Relaxed structures from a DFT study of interstitial H in amorphous Ga2O3

They can include metastable forms and reference structures, such as a clean host or a free molecule. Learned potentials proposed many of the starting structures, and made any amorphous part.

A periodic cell (72 Ga and 108 O atoms), relaxed in r2SCAN:
180
Lattice="12.8044 0 0 0 12.8044 0 0 0 12.8044" pbc="T T T"
O 7.553 3.796 0.117
O 0.141 11.816 0.078
O 10.27 12.155 0.225
O 6.264 1.38 0.252
Ga 8.017 2.035 0.273
O 11.51 2.15 0.292
Ga 2.928 7.674 0.303
O 5.372 11.182 0.452
Ga 1.849 12.732 0.469
O 4.377 6.434 0.748
O 11.824 8.753 0.702
Ga 11.694 0.346 0.796
Ga 8.781 11.084 0.757
O 3.61 2.553 0.872
O 11.946 5.895 0.905
Ga 9.964 8.492 0.981
O 4.046 8.989 1.081
O 2.47 11.084 1.254
Ga 7.084 4.947 1.459
Ga 5.262 2.222 1.602
O 0.802 3.428 1.649
O 6.91 6.765 1.634
O 1.695 7.399 1.607
Ga 12.638 7.39 1.737
Ga 5.194 7.696 1.881
O 8.607 1.729 1.989
O 7.51 11.826 2.01
O 1.954 0.836 2.092
O 5.583 4.035 2.064
O 9.664 10.054 2.162
Ga 5.999 10.799 2.158
O 10.594 4.251 2.46
Ga 12.424 4.538 2.489
O 12.12 0.351 2.611
Ga 2.244 2.675 2.56
O 6.423 9.058 2.578
O 9.561 7.471 2.699
Ga 7.737 7.797 2.918
Ga 3.01 10.697 2.906
O 5.724 1.21 3.047
O 8.189 4.701 2.96
Ga 9.203 3.08 3.12
Ga 7.653 0.527 3.229
Ga 9.756 5.721 3.249
Ga 4.509 4.915 3.332
O 0.127 6.17 3.28
O 0.096 8.749 3.251
O 4.662 11.434 3.274
O 2.865 4.227 3.351
Ga 1.739 7.861 3.427
O 4.765 6.782 3.537
Ga 0.98 0.315 3.666
O 3.123 9.064 3.741
Ga 9.579 10.69 3.847
O 9.41 12.531 3.765
Ga 10.98 0.61 4.045
O 1.824 11.496 4.115
O 0.086 3.818 4.238
O 1.927 1.776 4.376
O 7.817 2.263 4.421
O 10.379 2.314 4.458
Ga 5.037 12.79 4.506
O 7.463 7.204 4.67
O 6.843 12.439 4.724
O 5.635 4.382 4.835
Ga 1.15 5.362 4.815
Ga 12.189 9.175 4.849
O 2.261 6.922 4.908
O 10.116 5.274 4.99
Ga 4.059 7.966 5.009
O 8.258 10.101 5.048
O 10.984 10.561 5.043
O 12.422 0.218 5.13
Ga 6.182 2.667 5.326
Ga 6.351 5.916 5.527
O 5.551 9.226 5.497
O 4.803 1.484 5.607
Ga 11.567 3.854 5.556
Ga 7.295 8.702 5.78
Ga 2.176 10.806 5.803
Ga 8.935 2.087 5.963
Ga 1.63 2.632 5.964
O 10.972 8.221 5.963
O 0.826 9.383 5.978
O 2.225 4.403 6.097
Ga 7.779 11.681 6.121
O 3.96 11.856 6.092
O 12.575 5.516 6.158
O 4.904 6.792 6.28
O 8.981 0.333 6.477
O 3.204 9.341 6.539
Ga 9.217 5.078 6.593
O 12.693 2.756 6.698
O 9.998 3.4 6.753
Ga 12.396 12.415 6.846
O 7.284 2.704 6.878
O 7.52 5.606 6.916
Ga 10.476 9.782 6.935
Ga 4.886 10.236 6.923
Ga 11.67 6.837 6.958
O 1.374 11.911 7.101
Ga 4.012 0.644 7.23
O 6.329 11.373 7.323
O 2.606 1.866 7.388
Ga 1.615 8.451 7.449
O 7.764 8.279 7.503
O 8.969 10.86 7.495
Ga 2.463 5.154 7.746
O 11.778 10.888 7.663
O 10.279 5.995 7.808
O 11.258 0.688 7.879
O 2.755 6.965 7.998
Ga 4.598 7.308 8.024
O 12.791 7.694 8.145
Ga 9.58 12.635 8.236
O 5.455 0.954 8.373
Ga 11.998 2.347 8.361
O 3.849 4.072 8.44
O 5.016 9.02 8.506
Ga 6.92 2.079 8.569
Ga 7.585 6.666 8.643
O 10.359 9.128 8.778
Ga 8.468 9.447 8.922
Ga 1.783 11.372 8.854
O 3.299 12.387 8.915
O 8.002 0.583 9.032
O 1.853 9.503 9.016
Ga 2.368 2.728 9.072
O 1.371 4.426 9.083
O 5.719 6.244 9.059
Ga 6.524 12.165 9.061
O 0.711 1.831 9.361
O 10.88 3.337 9.414
O 8.409 5.186 9.439
Ga 10.25 5.078 9.475
Ga 11.473 10.646 9.523
Ga 5.197 4.473 9.572
O 7.066 10.461 9.751
O 6.637 3.337 9.903
Ga 12.217 7.79 9.94
O 9.967 11.688 9.87
O 0.34 11.772 9.917
O 8.158 7.907 9.964
Ga 5.604 9.419 10.303
Ga 3.85 0.332 10.512
O 3.464 2.167 10.52
O 11.148 6.387 10.451
Ga 2.444 8.628 10.567
Ga 0.216 0.633 10.694
O 0.959 7.035 10.671
O 5.589 12.574 10.66
O 11.241 0.99 10.773
Ga 0.925 5.182 10.758
O 12.079 9.451 10.815
O 3.931 9.947 10.889
Ga 7.828 4.478 11.132
O 4.674 4.685 11.325
O 3.448 7.254 11.308
Ga 9.623 12.802 11.345
Ga 10.717 2.737 11.356
O 9.723 4.387 11.518
O 9.005 1.774 11.592
O 12.267 4.207 11.569
O 6.056 8.277 11.666
O 7.003 6.007 11.781
Ga 5.167 6.52 11.833
Ga 7.923 7.746 11.814
Ga 3.532 3.398 12.021
O 1.904 4.175 11.976
O 3.107 12.315 11.964
O 8.015 12.034 12.084
O 1.111 1.35 12.157
Ga 10.84 5.742 12.242
O 1.777 9.25 12.217
Ga 6.287 12.459 12.341
Ga 0.068 9.962 12.478
Ga 0.435 3.039 12.706
O 9.509 6.989 12.71
Ga 3.67 10.527 12.672
O 8.595 9.33 12.801

A periodic cell (72 Ga, 1 H and 108 O atoms, charge +1), relaxed in r2SCAN:
181
Lattice="12.8044 0 0 0 12.8044 0 0 0 12.8044" pbc="T T T"
Ga 0.453 2.976 0.038
O 8.528 9.303 0.11
O 0.191 11.899 0.11
Ga 7.986 1.842 0.209
O 6.228 1.226 0.297
Ga 2.943 7.462 0.269
O 10.292 12.088 0.264
O 11.53 2.096 0.445
O 5.333 11.007 0.468
Ga 1.931 12.707 0.542
O 4.373 6.287 0.825
Ga 8.754 11.088 0.821
Ga 11.695 0.296 0.873
O 3.687 2.504 0.88
Ga 12.535 7.013 0.979
Ga 7.238 4.955 1.149
Ga 9.914 8.539 1.122
O 11.748 8.63 1.087
O 3.936 8.822 1.086
O 2.463 11 1.292
O 1.494 7.323 1.364
Ga 5.352 2.238 1.605
O 0.937 3.379 1.786
O 6.81 6.605 1.864
O 8.482 1.654 1.987
Ga 5.096 7.607 1.994
O 5.875 3.994 2.055
O 7.445 11.718 2.103
O 2.023 0.734 2.186
O 9.695 10.154 2.215
Ga 5.911 10.718 2.203
O 8.862 4.609 2.263
O 11.754 5.81 2.293
H 12.286 8.876 2.405
Ga 2.441 2.511 2.567
O 6.317 8.979 2.636
O 12.121 0.241 2.68
O 9.432 7.561 2.724
Ga 0.343 4.694 2.854
Ga 10.052 5.856 3.006
Ga 7.637 7.734 3.012
Ga 2.924 10.653 2.978
O 5.7 1.196 3.085
Ga 9.037 2.998 3.13
Ga 7.559 0.465 3.219
Ga 4.682 4.873 3.235
Ga 1.629 7.788 3.179
O 0.018 8.78 3.318
O 4.595 11.371 3.344
O 3.272 3.831 3.437
O 1.399 6.04 3.597
O 4.575 6.738 3.631
Ga 0.94 0.317 3.745
O 2.952 8.921 3.718
O 9.344 12.616 3.81
Ga 9.486 10.773 3.878
Ga 10.949 0.665 4.053
O 10.488 2.465 4.186
O 1.762 11.483 4.171
O 1.884 1.745 4.457
O 7.811 2.385 4.46
O 0.208 3.893 4.465
Ga 4.963 12.798 4.538
O 10.038 5.191 4.702
O 5.75 4.428 4.794
O 7.403 7.198 4.768
O 6.784 12.482 4.781
Ga 12.19 9.364 4.928
O 8.22 10.129 5.115
O 10.91 10.688 5.068
O 12.347 0.274 5.206
Ga 3.872 8.002 5.171
Ga 6.1 2.703 5.334
Ga 1.21 5.655 5.392
Ga 11.516 3.83 5.54
O 5.457 9.239 5.517
O 4.762 1.515 5.627
Ga 6.238 5.96 5.618
O 2.089 7.285 5.77
Ga 7.196 8.737 5.8
O 10.909 8.325 5.887
Ga 2.126 10.951 5.91
Ga 1.579 2.72 5.978
Ga 8.785 2.138 6.07
O 0.743 9.62 6.067
O 3.909 11.939 6.107
O 12.325 5.61 6.153
Ga 7.718 11.738 6.17
Ga 9.127 5.183 6.293
O 2.208 4.482 6.374
O 4.82 6.81 6.38
O 8.951 0.389 6.5
O 9.9 3.495 6.61
O 3.175 9.487 6.581
O 12.638 2.806 6.759
Ga 10.338 9.878 6.842
O 7.176 2.7 6.914
O 7.474 5.566 6.926
Ga 12.338 12.425 6.909
Ga 11.514 6.988 6.977
Ga 4.849 10.264 6.969
O 1.309 12.003 7.242
Ga 3.966 0.696 7.26
Ga 1.649 8.387 7.312
O 2.584 1.925 7.399
O 6.279 11.384 7.367
O 7.67 8.262 7.511
O 8.885 10.928 7.524
O 10.059 6.077 7.625
O 11.675 10.893 7.711
O 11.205 0.682 7.941
Ga 2.565 5.201 8.05
O 12.781 7.712 8.069
Ga 4.663 7.297 8.152
Ga 9.536 12.663 8.28
O 5.399 0.947 8.426
Ga 12.035 2.291 8.427
O 2.856 6.998 8.373
O 3.932 4.024 8.503
O 5.068 9.027 8.525
Ga 6.861 2.046 8.6
Ga 7.638 6.622 8.637
O 10.194 9.049 8.626
Ga 8.345 9.415 8.893
Ga 1.809 11.305 8.919
O 3.299 12.365 8.947
O 7.95 0.564 9.049
O 1.831 9.445 8.97
Ga 2.35 2.685 9.116
Ga 10.232 4.968 9.146
O 5.8 6.214 9.15
Ga 6.477 12.147 9.106
O 0.746 1.666 9.333
O 10.754 3.243 9.3
O 1.436 4.381 9.272
O 8.448 5.188 9.513
Ga 11.201 10.422 9.451
Ga 5.247 4.441 9.635
O 7.06 10.448 9.813
O 6.684 3.31 9.916
Ga 12.352 7.696 9.873
O 9.907 11.645 9.902
O 8.156 7.878 9.993
O 11.158 6.285 10.104
Ga 5.621 9.367 10.338
O 0.562 11.662 10.263
Ga 2.499 8.468 10.451
Ga 3.829 0.304 10.556
O 3.438 2.145 10.573
O 1.066 7.002 10.58
O 12.002 9.371 10.735
O 5.566 12.528 10.698
Ga 0.314 0.656 10.823
O 11.323 0.902 10.855
O 3.96 9.853 10.875
Ga 0.824 5.126 10.966
Ga 7.891 4.357 11.121
O 12.44 3.618 11.302
O 3.503 7.157 11.336
Ga 10.791 2.668 11.408
O 4.734 4.63 11.391
Ga 9.686 12.737 11.398
O 9.079 1.692 11.586
O 9.76 4.286 11.596
O 6.073 8.155 11.67
Ga 7.937 7.761 11.848
Ga 0.387 10.433 11.8
Ga 10.649 5.843 11.866
Ga 5.216 6.426 11.911
O 1.804 9.326 12.033
O 3.122 12.228 11.999
Ga 3.491 3.391 12.061
O 7.124 5.903 12.064
O 1.924 4.284 12.215
O 8.002 12.067 12.19
O 1.254 1.372 12.26
Ga 6.217 12.323 12.383
O 12.37 5.856 12.452
O 9.567 7.041 12.694
Ga 3.589 10.378 12.666
O 7.461 3.564 12.761

A periodic cell (72 Ga, 1 H and 108 O atoms, charge +1), relaxed in HSE06:
181
Lattice="12.8044 0 0 0 12.8044 0 0 0 12.8044" pbc="T T T"
Ga 0.455 2.969 0.039
O 8.534 9.291 0.106
O 0.195 11.891 0.119
Ga 7.995 1.859 0.222
O 6.248 1.229 0.301
Ga 2.944 7.484 0.271
O 10.293 12.086 0.273
O 11.541 2.086 0.444
O 5.342 11.022 0.467
Ga 1.931 12.706 0.542
O 4.368 6.303 0.818
Ga 8.758 11.073 0.818
Ga 11.701 0.288 0.874
O 3.698 2.504 0.874
Ga 12.538 7.01 0.987
Ga 9.907 8.523 1.123
O 11.734 8.61 1.112
O 3.943 8.83 1.086
Ga 7.235 4.949 1.161
O 2.48 11.01 1.297
O 1.496 7.329 1.366
Ga 5.354 2.23 1.606
O 0.942 3.39 1.781
O 6.798 6.593 1.868
O 8.477 1.657 2
Ga 5.09 7.606 1.996
O 5.874 3.986 2.059
O 7.449 11.707 2.099
O 2.015 0.74 2.183
O 9.673 10.135 2.221
Ga 5.913 10.714 2.197
O 8.858 4.6 2.279
O 11.751 5.796 2.286
H 12.284 8.864 2.431
Ga 2.433 2.513 2.562
O 6.319 8.972 2.622
O 12.122 0.245 2.682
O 9.416 7.537 2.712
Ga 0.338 4.691 2.857
Ga 10.054 5.845 3.007
Ga 7.627 7.723 3.006
Ga 2.932 10.655 2.981
O 5.706 1.175 3.072
Ga 9.029 2.992 3.148
Ga 7.559 0.45 3.209
Ga 4.686 4.866 3.242
Ga 1.628 7.786 3.179
O 0.016 8.771 3.332
O 4.604 11.365 3.345
O 3.285 3.817 3.427
O 1.388 6.042 3.597
O 4.567 6.731 3.622
Ga 0.937 0.315 3.744
O 2.949 8.919 3.713
O 9.347 12.611 3.811
Ga 9.48 10.77 3.878
Ga 10.949 0.664 4.051
O 10.484 2.457 4.186
O 1.777 11.491 4.175
O 1.862 1.752 4.454
O 7.805 2.399 4.478
O 0.199 3.899 4.463
Ga 4.977 12.795 4.535
O 10.043 5.194 4.706
O 5.746 4.431 4.806
O 7.387 7.208 4.762
O 6.793 12.482 4.778
Ga 12.187 9.358 4.939
O 8.216 10.132 5.122
O 10.898 10.667 5.066
O 12.339 0.25 5.204
Ga 3.868 8.004 5.168
Ga 6.101 2.712 5.354
Ga 1.212 5.658 5.39
Ga 11.517 3.833 5.541
O 5.45 9.241 5.519
O 4.775 1.51 5.622
Ga 6.244 5.963 5.62
O 2.092 7.289 5.764
Ga 7.187 8.742 5.794
O 10.917 8.325 5.904
Ga 2.125 10.954 5.912
Ga 1.575 2.719 5.98
Ga 8.775 2.14 6.079
O 12.331 5.616 6.147
O 0.747 9.619 6.065
O 3.911 11.942 6.112
Ga 7.717 11.742 6.173
Ga 9.143 5.182 6.299
O 2.195 4.481 6.376
O 4.829 6.821 6.37
O 8.939 0.396 6.509
O 9.899 3.49 6.598
O 3.173 9.493 6.577
O 12.635 2.804 6.754
Ga 10.328 9.879 6.84
O 7.173 2.703 6.929
O 7.49 5.577 6.914
Ga 12.332 12.416 6.912
Ga 11.524 6.985 6.984
Ga 4.846 10.266 6.967
O 1.301 11.991 7.247
Ga 3.971 0.698 7.256
Ga 1.654 8.388 7.311
O 2.588 1.926 7.397
O 6.276 11.385 7.366
O 7.653 8.262 7.503
O 8.883 10.934 7.524
O 10.079 6.061 7.628
O 11.661 10.89 7.714
O 11.203 0.678 7.938
Ga 2.564 5.193 8.05
Ga 4.658 7.3 8.139
O 12.784 7.718 8.072
Ga 9.533 12.664 8.282
O 5.401 0.946 8.423
Ga 12.03 2.29 8.418
O 2.858 6.987 8.351
O 3.93 4.025 8.507
O 5.055 9.026 8.524
Ga 6.856 2.046 8.611
Ga 7.63 6.622 8.633
O 10.168 9.054 8.62
Ga 8.323 9.412 8.879
Ga 1.817 11.305 8.92
O 7.945 0.567 9.047
O 1.847 9.446 8.971
O 3.299 12.37 8.951
Ga 2.35 2.683 9.115
O 5.795 6.211 9.126
Ga 6.475 12.15 9.104
Ga 10.233 4.971 9.161
O 0.74 1.677 9.329
O 10.768 3.252 9.296
O 1.445 4.377 9.278
Ga 11.171 10.408 9.444
O 8.449 5.198 9.511
Ga 5.245 4.449 9.633
O 7.045 10.445 9.799
O 6.685 3.326 9.911
Ga 12.367 7.692 9.876
O 9.913 11.658 9.903
O 8.141 7.88 9.983
O 11.158 6.295 10.104
Ga 5.614 9.363 10.333
O 0.593 11.679 10.272
Ga 2.501 8.484 10.463
Ga 3.831 0.302 10.558
O 3.433 2.141 10.572
O 1.076 6.995 10.574
O 12.019 9.383 10.712
O 5.571 12.54 10.699
Ga 0.315 0.667 10.815
O 11.327 0.903 10.862
O 3.963 9.859 10.887
Ga 0.83 5.122 10.97
Ga 7.891 4.373 11.121
O 12.434 3.63 11.319
O 3.503 7.176 11.341
Ga 10.797 2.665 11.413
O 4.724 4.639 11.383
Ga 9.691 12.734 11.409
O 9.092 1.685 11.611
O 9.764 4.291 11.572
O 6.074 8.149 11.653
Ga 7.936 7.759 11.837
Ga 0.398 10.45 11.783
Ga 10.654 5.845 11.862
Ga 5.21 6.431 11.914
O 1.8 9.333 12.033
O 3.129 12.236 12.007
Ga 3.494 3.388 12.057
O 7.116 5.905 12.062
O 1.923 4.268 12.207
O 8.01 12.047 12.186
O 1.248 1.366 12.258
O 12.371 5.878 12.445
Ga 6.233 12.331 12.379
O 9.563 7.037 12.678
Ga 3.603 10.394 12.671
O 7.481 3.578 12.764

A periodic cell (72 Ga, 1 H and 108 O atoms, charge +1), relaxed in r2SCAN:
181
Lattice="12.8044 0 0 0 12.8044 0 0 0 12.8044" pbc="T T T"
O 8.571 9.36 0.082
O 0.139 11.888 0.137
Ga 7.99 1.923 0.217
O 10.246 12.188 0.241
O 6.238 1.296 0.286
Ga 2.934 7.609 0.297
O 11.536 2.159 0.411
Ga 0.556 10.087 0.365
O 5.295 11.111 0.462
Ga 1.843 12.759 0.481
O 11.9 8.881 0.698
Ga 11.663 0.363 0.843
O 3.7 2.5 0.835
O 4.381 6.397 0.817
Ga 8.748 11.15 0.786
Ga 7.262 5.028 1.142
Ga 9.999 8.653 1.091
O 4.01 8.951 1.108
Ga 12.607 7.198 1.207
O 2.148 10.838 1.3
O 1.569 7.515 1.506
Ga 5.349 2.29 1.62
O 0.978 3.336 1.733
O 6.866 6.69 1.841
O 8.482 1.708 1.991
O 5.897 4.055 2.023
Ga 5.138 7.659 1.995
O 2.056 0.686 2.144
O 7.44 11.761 2.053
O 9.765 10.229 2.163
Ga 5.904 10.758 2.176
O 8.869 4.674 2.265
O 11.758 5.844 2.304
Ga 2.463 2.477 2.538
O 12.125 0.283 2.639
O 6.353 9.039 2.634
O 9.508 7.644 2.689
Ga 0.325 4.65 2.779
Ga 2.904 10.583 2.942
Ga 10.062 5.916 3.033
Ga 7.699 7.815 2.993
O 5.713 1.221 3.076
Ga 9.009 3.062 3.143
Ga 7.57 0.484 3.208
Ga 4.707 4.885 3.237
O 4.53 11.419 3.251
O 3.474 3.635 3.442
O 12.748 8.396 3.377
O 1.565 5.84 3.482
Ga 1.637 7.695 3.45
O 4.648 6.742 3.619
Ga 0.938 0.291 3.713
O 3.025 8.905 3.711
O 9.357 12.626 3.791
Ga 9.565 10.78 3.868
Ga 10.946 0.711 4.002
O 10.495 2.506 4.131
O 1.74 11.442 4.124
O 1.905 1.7 4.431
O 0.197 3.812 4.378
O 7.803 2.389 4.466
Ga 4.953 12.801 4.505
O 9.995 5.188 4.702
O 7.462 7.236 4.74
O 6.77 12.451 4.734
O 5.79 4.447 4.788
Ga 12.185 9.24 4.845
O 10.984 10.646 5.025
Ga 3.968 8.026 5.134
O 8.245 10.147 5.056
O 12.342 0.315 5.152
Ga 6.071 2.711 5.326
Ga 1.24 5.542 5.283
Ga 11.508 3.785 5.465
O 5.528 9.255 5.509
O 4.759 1.493 5.627
Ga 6.298 5.99 5.582
O 2.074 7.254 5.56
Ga 7.276 8.755 5.813
O 10.861 8.306 5.896
Ga 2.108 10.898 5.859
Ga 1.584 2.658 5.967
O 12.336 5.572 6
O 0.739 9.567 6.025
Ga 8.739 2.132 6.093
Ga 7.724 11.722 6.132
O 3.913 11.907 6.092
O 2.219 4.426 6.336
Ga 9.145 5.152 6.331
O 4.866 6.826 6.344
O 8.919 0.383 6.486
O 3.197 9.436 6.525
O 9.905 3.454 6.59
O 12.636 2.801 6.721
Ga 12.348 12.458 6.846
O 7.139 2.707 6.923
O 7.5 5.608 6.924
Ga 11.533 6.923 6.862
Ga 10.425 9.863 6.883
Ga 4.862 10.271 6.936
O 1.331 12.015 7.144
Ga 1.667 8.342 7.223
Ga 3.954 0.668 7.253
O 6.295 11.392 7.345
O 2.583 1.909 7.408
O 7.752 8.301 7.529
O 8.922 10.916 7.491
O 10.132 6.028 7.632
O 11.728 10.934 7.651
O 11.191 0.699 7.891
O 0.016 7.616 7.947
Ga 2.574 5.164 8.007
Ga 4.658 7.31 8.112
O 2.846 6.978 8.213
Ga 9.536 12.644 8.255
O 5.38 0.922 8.429
Ga 11.997 2.314 8.386
O 3.964 4.032 8.487
O 5.059 9.041 8.492
Ga 6.833 2.046 8.615
Ga 7.654 6.681 8.637
O 10.331 9.152 8.698
O 1.786 9.427 8.931
Ga 8.469 9.464 8.928
Ga 1.719 11.294 8.854
O 7.949 0.568 9.048
O 3.207 12.361 8.971
Ga 2.33 2.675 9.128
O 5.808 6.265 9.136
Ga 6.483 12.143 9.095
Ga 10.241 4.998 9.211
O 0.698 1.723 9.329
O 10.752 3.263 9.319
O 1.462 4.388 9.268
O 8.442 5.221 9.496
Ga 11.449 10.637 9.488
Ga 5.274 4.485 9.615
Ga 12.357 7.643 9.718
O 7.079 10.453 9.785
O 6.691 3.336 9.912
O 9.942 11.663 9.892
O 8.234 7.909 10.001
O 0.281 11.685 9.957
O 11.21 6.27 10.145
Ga 5.616 9.394 10.293
O 1.096 7.011 10.45
Ga 2.43 8.502 10.459
Ga 3.788 0.276 10.561
O 3.435 2.127 10.572
Ga 0.219 0.581 10.712
O 12.048 9.251 10.693
O 5.525 12.502 10.689
O 11.268 0.97 10.837
O 3.934 9.877 10.833
Ga 0.877 5.199 10.973
Ga 7.914 4.429 11.122
O 3.491 7.217 11.347
Ga 9.64 12.802 11.349
Ga 10.78 2.738 11.391
O 12.389 3.81 11.367
O 4.759 4.685 11.377
H 11.462 9.051 11.44
O 9.052 1.766 11.575
O 9.788 4.388 11.602
O 6.094 8.211 11.635
Ga 7.977 7.805 11.847
Ga 5.205 6.502 11.899
Ga 3.545 3.409 12.029
Ga 10.807 5.871 11.959
O 3.084 12.2 12.046
O 7.157 5.983 12.066
O 1.844 9.225 12.15
O 7.982 12.083 12.126
O 1.165 1.333 12.152
O 1.95 4.251 12.165
Ga 6.219 12.4 12.369
O 12.504 6.093 12.566
Ga 3.625 10.394 12.616
O 9.7 7.147 12.69
Ga 0.475 2.989 12.775
O 7.481 3.642 12.752

A periodic cell (72 Ga, 1 H and 108 O atoms, charge +1), relaxed in HSE06:
181
Lattice="12.8044 0 0 0 12.8044 0 0 0 12.8044" pbc="T T T"
O 8.567 9.346 0.085
Ga 7.992 1.933 0.228
O 0.148 11.875 0.191
O 10.249 12.182 0.248
O 6.252 1.29 0.293
Ga 2.942 7.619 0.299
O 11.545 2.142 0.413
Ga 0.589 10.088 0.423
O 5.306 11.118 0.469
Ga 1.842 12.761 0.485
O 11.909 8.873 0.661
O 3.709 2.5 0.828
O 4.381 6.402 0.811
Ga 8.753 11.135 0.786
Ga 11.664 0.353 0.858
Ga 7.26 5.017 1.149
Ga 9.999 8.643 1.076
O 4.022 8.948 1.102
Ga 12.613 7.185 1.161
O 2.168 10.83 1.325
O 1.562 7.511 1.493
Ga 5.347 2.28 1.621
O 0.977 3.352 1.725
O 6.857 6.671 1.847
O 8.475 1.711 2.003
O 5.9 4.041 2.03
Ga 5.137 7.65 1.999
O 2.044 0.695 2.144
O 7.451 11.741 2.059
O 9.769 10.213 2.162
Ga 5.91 10.749 2.176
O 8.873 4.661 2.269
O 11.766 5.86 2.286
Ga 2.449 2.484 2.535
O 6.357 9.027 2.62
O 12.12 0.292 2.654
O 9.497 7.626 2.662
Ga 0.325 4.663 2.773
Ga 10.068 5.909 3.013
Ga 7.696 7.801 2.983
Ga 2.914 10.591 2.97
O 5.718 1.197 3.061
Ga 7.57 0.47 3.198
Ga 9.002 3.056 3.158
Ga 4.713 4.876 3.241
O 4.545 11.412 3.261
O 3.474 3.634 3.421
Ga 1.625 7.707 3.44
O 12.765 8.453 3.373
O 1.547 5.859 3.486
O 4.645 6.733 3.613
Ga 0.932 0.296 3.72
O 3.026 8.899 3.704
O 9.361 12.621 3.791
Ga 9.562 10.777 3.864
Ga 10.943 0.709 4.018
O 10.485 2.499 4.141
O 1.76 11.461 4.144
O 1.875 1.722 4.425
O 0.176 3.839 4.369
Ga 4.971 0 4.503
O 7.794 2.413 4.483
O 10.004 5.203 4.688
O 7.452 7.245 4.733
O 6.782 12.46 4.736
O 5.779 4.452 4.801
Ga 12.193 9.254 4.858
O 10.972 10.639 5.028
Ga 3.955 8.029 5.134
O 8.241 10.154 5.055
O 12.337 0.297 5.16
Ga 1.231 5.553 5.283
Ga 6.073 2.724 5.35
Ga 11.503 3.795 5.463
O 5.522 9.256 5.509
O 4.769 1.493 5.621
Ga 6.294 5.999 5.577
O 2.068 7.262 5.559
Ga 7.269 8.764 5.802
O 10.88 8.316 5.907
Ga 2.11 10.906 5.878
Ga 1.577 2.663 5.97
O 12.335 5.58 6.009
O 0.745 9.575 6.037
Ga 8.731 2.146 6.1
Ga 7.729 11.732 6.135
O 3.916 11.912 6.105
O 2.202 4.43 6.334
Ga 9.154 5.173 6.313
O 4.867 6.838 6.335
O 8.91 0.402 6.495
O 3.199 9.44 6.521
O 9.896 3.473 6.574
O 12.629 2.805 6.712
O 7.134 2.71 6.939
O 7.51 5.621 6.904
Ga 11.539 6.931 6.87
Ga 10.419 9.872 6.882
Ga 4.865 10.272 6.934
Ga 12.347 12.451 6.857
Ga 3.958 0.674 7.249
Ga 1.671 8.344 7.227
O 1.325 12.008 7.163
O 6.294 11.393 7.342
O 2.586 1.911 7.404
O 7.736 8.305 7.518
O 8.92 10.932 7.483
O 10.135 6.031 7.622
O 11.72 10.934 7.66
O 11.188 0.698 7.89
Ga 2.574 5.154 8.004
O 0.019 7.622 7.954
Ga 4.652 7.313 8.101
O 2.848 6.965 8.196
Ga 9.531 12.649 8.258
O 5.377 0.919 8.427
Ga 11.992 2.314 8.375
O 3.962 4.032 8.489
O 5.046 9.04 8.492
Ga 6.825 2.044 8.625
Ga 7.647 6.681 8.627
O 10.301 9.17 8.686
O 1.81 9.426 8.938
Ga 8.45 9.462 8.914
Ga 1.71 11.29 8.872
O 7.939 0.569 9.045
O 3.187 12.368 8.995
Ga 2.329 2.664 9.127
O 5.804 6.262 9.11
Ga 6.479 12.143 9.093
Ga 10.233 4.99 9.191
O 0.691 1.722 9.317
O 10.756 3.265 9.306
O 1.469 4.375 9.265
O 8.443 5.229 9.493
Ga 11.427 10.625 9.492
Ga 5.27 4.493 9.609
Ga 12.373 7.614 9.725
O 7.064 10.45 9.772
O 6.69 3.35 9.904
O 9.943 11.678 9.893
O 8.218 7.91 9.987
O 0.269 11.681 9.968
O 11.214 6.248 10.125
Ga 5.607 9.388 10.288
O 1.109 6.99 10.457
Ga 2.427 8.514 10.476
Ga 3.785 0.27 10.575
O 3.429 2.121 10.573
O 12.037 9.219 10.649
Ga 0.209 0.585 10.696
O 5.527 12.512 10.691
O 11.264 0.973 10.84
O 3.939 9.879 10.85
Ga 0.876 5.176 10.967
Ga 7.911 4.439 11.119
Ga 10.779 2.732 11.396
O 12.387 3.792 11.368
O 4.748 4.693 11.367
O 3.493 7.233 11.351
Ga 9.645 12.796 11.362
H 11.661 9.064 11.529
O 9.06 1.755 11.6
O 9.783 4.379 11.593
O 6.095 8.2 11.617
Ga 7.976 7.803 11.832
Ga 10.793 5.868 11.932
Ga 5.202 6.503 11.901
Ga 3.547 3.407 12.024
O 1.154 1.315 12.145
O 7.155 5.982 12.064
O 7.988 12.067 12.13
O 3.095 12.201 12.07
O 1.944 4.228 12.153
O 1.841 9.231 12.165
Ga 6.23 12.4 12.366
O 12.489 6.079 12.538
Ga 3.641 10.398 12.628
O 7.484 3.647 12.75
O 9.7 7.144 12.67
Ga 0.473 2.972 12.772
